Relaxed crystal structures

Ba4CeMn3O12 (R-3m), relaxed in PBE:
{"group": "R-3m", "cell": {"a": 5.844, "c": 28.846}, "sites": [["Ba", "6c", 0, 0, 0.1311], ["Ba", "6c", 0, 0, 0.2813], ["Ce", "3a", 0, 0, 0], ["Mn", "3b", 0, 0, 0.5], ["Mn", "6c", 0, 0, 0.4138], ["O", "18h", 0.1469, 0.8531, 0.4583], ["O", "18h", 0.1556, 0.8444, 0.6215]]}

Ba2MnWO6 (Fm-3m), relaxed in PBE:
{"group": "Fm-3m", "cell": {"a": 8.256}, "sites": [["Ba", "8c", 0.25, 0.25, 0.25], ["Mn", "4a", 0, 0, 0], ["W", "4b", 0.5, 0.5, 0.5], ["O", "24e", 0.2645, 0, 0]]}

LiBa4Sb3O12 (Im-3m), relaxed in PBE:
{"group": "Im-3m", "cell": {"a": 8.331}, "sites": [["Ba", "8c", 0.25, 0.25, 0.25], ["Li", "2a", 0, 0, 0], ["Sb", "6b", 0, 0.5, 0.5], ["O", "12d", 0.25, 0, 0.5], ["O", "12e", 0.2686, 0, 0]]}

Na3SbO4 (P2/c), no spin, relaxed in PBE:
{"group": "P2/c", "cell": {"a": 5.878, "b": 6.677, "c": 5.523, "beta": 109.6}, "sites": [["Sb", "2e", 0, 0.131, 0.25], ["Na", "2e", 0, 0.6148, 0.25], ["Na", "2f", 0.5, 0.8745, 0.25], ["Na", "2f", 0.5, 0.3923, 0.25], ["O", "4g", 0.1961, 0.0968, 0.0002], ["O", "4g", 0.2278, 0.3321, 0.457]]}

BaTaO2N (P3121), relaxed in PBE:
{"group": "P3_121", "cell": {"a": 5.865, "c": 7.147}, "sites": [["Ba", "3b", 0.3396, 0, "5/6"], ["Ta", "3a", 0.3109, 0, "1/3"], ["N", "3b", 0.8288, 0, "5/6"], ["O", "6c", 0.6818, 0.1815, 0.4976]]}

BaNbO2N (P3121), relaxed in PBE:
{"group": "P3_121", "cell": {"a": 5.882, "c": 7.165}, "sites": [["Ba", "3b", 0.342, 0, "5/6"], ["Nb", "3a", 0.3078, 0, "1/3"], ["N", "3b", 0.83, 0, "5/6"], ["O", "6c", 0.6855, 0.1848, 0.5001]]}

Ba2TaO3N (Cmcm), no spin, relaxed in PBE:
{"group": "Cmcm", "cell": {"a": 13.43, "b": 5.899, "c": 5.858}, "sites": [["Ba", "8g", 0.3553, 0.2377, 0.25], ["Ta", "4c", 0, 0.2303, 0.25], ["N", "4a", 0, 0, 0], ["O", "4b", 0, 0.5, 0], ["O", "8g", 0.151, 0.2623, 0.25]]}
